Relaxed structures from a DFT study of star-C4 adsorbed on Si-terminated NiSi2(111)

They can include metastable forms and reference structures, such as a clean host or a free molecule. Learned potentials proposed many of the starting structures, and made any amorphous part.

A slab (C4Ni36Si72), relaxed in rev-vdW-DF2 with the first 54 atoms held:
112
Lattice="11.5344 0 0 -5.7672 9.9891 0 0 0 25" pbc="T T F"
Si 0 2.22 6
Si 3.845 2.22 6
Si 7.69 2.22 6
Si -1.922 5.55 6
Si 1.922 5.55 6
Si 5.767 5.55 6
Si -3.845 8.879 6
Si 0 8.879 6
Si 3.845 8.879 6
Ni 1.922 1.11 6.785
Ni 5.767 1.11 6.785
Ni 9.612 1.11 6.785
Ni 0 4.44 6.785
Ni 3.845 4.44 6.785
Ni 7.69 4.44 6.785
Ni -1.922 7.769 6.785
Ni 1.922 7.769 6.785
Ni 5.767 7.769 6.785
Si 0 0 7.57
Si 3.845 0 7.57
Si 7.69 0 7.57
Si -1.922 3.33 7.57
Si 1.922 3.33 7.57
Si 5.767 3.33 7.57
Si -3.845 6.659 7.57
Si 0 6.659 7.57
Si 3.845 6.659 7.57
Si 1.922 1.11 9.139
Si 5.767 1.11 9.139
Si 9.612 1.11 9.139
Si 0 4.44 9.139
Si 3.845 4.44 9.139
Si 7.69 4.44 9.139
Si -1.922 7.769 9.139
Si 1.922 7.769 9.139
Si 5.767 7.769 9.139
Ni 0 0 9.924
Ni 3.845 0 9.924
Ni 7.69 0 9.924
Ni -1.922 3.33 9.924
Ni 1.922 3.33 9.924
Ni 5.767 3.33 9.924
Ni -3.845 6.659 9.924
Ni 0 6.659 9.924
Ni 3.845 6.659 9.924
Si 0 2.22 10.709
Si 3.845 2.22 10.709
Si 7.69 2.22 10.709
Si -1.922 5.55 10.709
Si 1.922 5.55 10.709
Si 5.767 5.55 10.709
Si -3.845 8.879 10.709
Si 0 8.879 10.709
Si 3.845 8.879 10.709
Si -1.9 3.308 12.281
Si 1.947 3.304 12.268
Si 5.792 3.325 12.269
Si 0.037 6.635 12.281
Si 3.875 6.638 12.27
Si -3.81 6.654 12.282
Si -5.734 9.975 12.27
Si -1.883 9.974 12.268
Si 1.946 9.973 12.268
Ni 3.873 8.862 13.04
Ni 0.024 2.196 13.062
Ni 3.879 2.205 13.062
Ni 7.696 2.196 13.076
Ni -1.892 5.529 13.065
Ni 1.97 5.513 13.079
Ni 5.801 5.546 13.059
Ni -3.805 8.887 13.076
Ni 0.039 8.856 13.062
Si 9.627 1.084 13.846
Si 1.97 7.739 13.845
Si 5.802 7.771 13.842
Si 1.94 1.105 13.912
Si 5.798 1.068 13.91
Si 0.035 4.422 13.86
Si 3.901 4.431 13.911
Si 7.72 4.417 13.855
Si -1.894 7.752 13.856
Si 0.002 2.172 15.428
Si 3.892 2.193 15.367
Si -1.872 5.521 15.445
Si 5.826 5.571 15.425
Si 0.088 8.82 15.425
Si 3.892 8.851 15.405
Si 7.714 2.183 15.466
Si 1.991 5.504 15.473
Si -3.79 8.877 15.468
Ni 5.826 7.766 16.148
Ni 9.634 1.075 16.155
Ni 0.031 4.42 16.168
Ni 7.761 4.418 16.163
Ni -1.873 7.721 16.163
Ni 1.99 7.722 16.154
Ni 5.787 1.019 16.273
Ni 1.934 1.139 16.278
Ni 3.966 4.416 16.274
Si -1.87 3.296 16.943
Si -3.797 6.626 16.941
Si 0.05 6.632 16.943
Si 3.916 6.679 16.93
Si 2.005 9.918 16.928
Si 5.763 9.954 16.928
Si 1.8 3.348 17.007
Si 5.947 3.428 17.004
Si -1.824 9.786 17.004
C 3.052 1.072 17.931
C 5.294 2.021 17.937
C 3.348 3.488 17.936
C 3.898 2.193 18.218

A slab (C4Ni36Si72), relaxed in rev-vdW-DF2 with the first 54 atoms held:
112
Lattice="11.5344 0 0 -5.7672 9.9891 0 0 0 25" pbc="T T F"
Si 0 2.22 6
Si 3.845 2.22 6
Si 7.69 2.22 6
Si -1.922 5.55 6
Si 1.922 5.55 6
Si 5.767 5.55 6
Si -3.845 8.879 6
Si 0 8.879 6
Si 3.845 8.879 6
Ni 1.922 1.11 6.785
Ni 5.767 1.11 6.785
Ni 9.612 1.11 6.785
Ni 0 4.44 6.785
Ni 3.845 4.44 6.785
Ni 7.69 4.44 6.785
Ni -1.922 7.769 6.785
Ni 1.922 7.769 6.785
Ni 5.767 7.769 6.785
Si 0 0 7.57
Si 3.845 0 7.57
Si 7.69 0 7.57
Si -1.922 3.33 7.57
Si 1.922 3.33 7.57
Si 5.767 3.33 7.57
Si -3.845 6.659 7.57
Si 0 6.659 7.57
Si 3.845 6.659 7.57
Si 1.922 1.11 9.139
Si 5.767 1.11 9.139
Si 9.612 1.11 9.139
Si 0 4.44 9.139
Si 3.845 4.44 9.139
Si 7.69 4.44 9.139
Si -1.922 7.769 9.139
Si 1.922 7.769 9.139
Si 5.767 7.769 9.139
Ni 0 0 9.924
Ni 3.845 0 9.924
Ni 7.69 0 9.924
Ni -1.922 3.33 9.924
Ni 1.922 3.33 9.924
Ni 5.767 3.33 9.924
Ni -3.845 6.659 9.924
Ni 0 6.659 9.924
Ni 3.845 6.659 9.924
Si 0 2.22 10.709
Si 3.845 2.22 10.709
Si 7.69 2.22 10.709
Si -1.922 5.55 10.709
Si 1.922 5.55 10.709
Si 5.767 5.55 10.709
Si -3.845 8.879 10.709
Si 0 8.879 10.709
Si 3.845 8.879 10.709
Si 7.732 0.024 12.283
Si -1.899 3.32 12.283
Si 1.928 3.302 12.278
Si 5.824 3.321 12.297
Si -3.809 6.602 12.31
Si 3.857 6.634 12.278
Si -0.004 6.652 12.286
Si -1.877 9.95 12.295
Si -5.744 9.971 12.283
Ni 0.03 2.194 13.038
Ni 3.884 2.179 13.04
Ni 7.722 2.236 13.029
Ni -1.903 5.524 13.011
Ni 1.903 5.511 13.039
Ni 5.779 5.534 13.045
Ni 0.052 8.9 13.05
Ni 3.884 8.854 13.048
Ni -3.811 8.838 13.055
Si 1.95 1.05 13.822
Si 3.837 4.407 13.787
Si 1.949 7.746 13.786
Si 9.583 1.127 13.892
Si -1.88 7.7 13.885
Si 5.817 7.75 13.875
Si 5.872 1.17 13.958
Si -0.08 4.443 13.956
Si 7.778 4.412 14.052
Si 5.705 5.501 15.349
Si 0.047 2.197 15.356
Si 3.815 2.173 15.386
Si 1.845 5.515 15.397
Si 3.928 8.851 15.406
Si 0.116 9.033 15.415
Si -3.756 8.763 15.506
Ni 1.93 1.073 16.105
Ni 3.756 4.414 16.076
Ni 2.003 7.753 16.068
Ni -1.696 7.904 16.105
Ni 9.722 1.027 16.172
Ni 5.792 7.707 16.216
Ni 5.742 1.219 16.335
Ni -0.009 4.417 16.319
Ni 7.523 4.528 16.387
Si -1.918 5.724 16.647
Si 7.748 2.097 16.74
Si 3.82 6.601 16.833
Si 3.845 0.025 16.911
Si 1.92 3.257 16.884
Si 0.184 6.761 16.939
Si -5.682 9.955 16.875
Si 5.435 3.364 17.146
Si 1.986 9.765 17.061
Si -1.415 3.002 17.295
Si 6.698 6.409 17.738
C 8.45 3.188 18.033
C -3.115 5.696 18.05
C 6.366 4.568 18.194
C 7.803 4.408 18.37

A slab (C4Ni36Si72), relaxed in rev-vdW-DF2 with the first 54 atoms held:
112
Lattice="11.5344 0 0 -5.7672 9.9891 0 0 0 25" pbc="T T F"
Si 0 2.22 6
Si 3.845 2.22 6
Si 7.69 2.22 6
Si -1.922 5.55 6
Si 1.922 5.55 6
Si 5.767 5.55 6
Si -3.845 8.879 6
Si 0 8.879 6
Si 3.845 8.879 6
Ni 1.922 1.11 6.785
Ni 5.767 1.11 6.785
Ni 9.612 1.11 6.785
Ni 0 4.44 6.785
Ni 3.845 4.44 6.785
Ni 7.69 4.44 6.785
Ni -1.922 7.769 6.785
Ni 1.922 7.769 6.785
Ni 5.767 7.769 6.785
Si 0 0 7.57
Si 3.845 0 7.57
Si 7.69 0 7.57
Si -1.922 3.33 7.57
Si 1.922 3.33 7.57
Si 5.767 3.33 7.57
Si -3.845 6.659 7.57
Si 0 6.659 7.57
Si 3.845 6.659 7.57
Si 1.922 1.11 9.139
Si 5.767 1.11 9.139
Si 9.612 1.11 9.139
Si 0 4.44 9.139
Si 3.845 4.44 9.139
Si 7.69 4.44 9.139
Si -1.922 7.769 9.139
Si 1.922 7.769 9.139
Si 5.767 7.769 9.139
Ni 0 0 9.924
Ni 3.845 0 9.924
Ni 7.69 0 9.924
Ni -1.922 3.33 9.924
Ni 1.922 3.33 9.924
Ni 5.767 3.33 9.924
Ni -3.845 6.659 9.924
Ni 0 6.659 9.924
Ni 3.845 6.659 9.924
Si 0 2.22 10.709
Si 3.845 2.22 10.709
Si 7.69 2.22 10.709
Si -1.922 5.55 10.709
Si 1.922 5.55 10.709
Si 5.767 5.55 10.709
Si -3.845 8.879 10.709
Si 0 8.879 10.709
Si 3.845 8.879 10.709
Si 0.028 0.006 12.274
Si -1.896 3.315 12.283
Si 1.95 3.327 12.281
Si 5.797 3.309 12.279
Si -3.815 6.643 12.271
Si 0.032 6.642 12.267
Si 3.871 6.653 12.276
Si -1.888 9.969 12.28
Si 1.928 9.974 12.266
Ni -1.889 5.53 13.046
Ni 5.799 5.525 13.038
Ni 3.851 8.904 13.026
Ni 0.03 2.222 13.082
Ni 3.865 2.204 13.054
Ni 7.727 2.19 13.082
Ni 1.954 5.554 13.062
Ni 0.03 8.841 13.091
Ni -3.817 8.866 13.052
Si 7.714 4.428 13.848
Si 5.771 7.75 13.777
Si 1.953 1.086 13.865
Si 5.786 1.088 13.852
Si 9.652 1.111 13.932
Si 3.871 4.436 13.856
Si 0.049 4.457 13.875
Si -1.905 7.731 13.87
Si 1.971 7.748 13.939
Si 3.913 8.882 15.349
Si 3.895 2.17 15.429
Si -1.876 5.52 15.421
Si -3.767 8.852 15.437
Si 7.742 2.176 15.468
Si 0.059 2.253 15.462
Si 5.782 5.512 15.454
Si 2.04 5.551 15.514
Si 0.046 8.778 15.461
Ni 5.834 7.758 16.011
Ni 3.91 4.338 16.113
Ni 7.749 4.38 16.125
Ni 1.98 1.091 16.18
Ni 5.781 1.06 16.152
Ni 0.056 4.454 16.167
Ni -1.889 7.707 16.2
Ni 9.733 1.124 16.299
Ni 2.095 7.762 16.318
Si 7.56 0.01 16.944
Si 1.993 3.321 16.909
Si 5.815 3.318 16.929
Si -1.86 3.381 16.919
Si 7.645 6.548 16.944
Si 0.091 6.649 16.934
Si -1.881 9.948 16.912
Si -5.63 9.963 16.896
C 3.446 7.707 17.779
C 9.057 0.211 17.927
Si 5.212 6.791 18.165
C 5.302 8.697 18.155
C 3.881 8.998 18.282
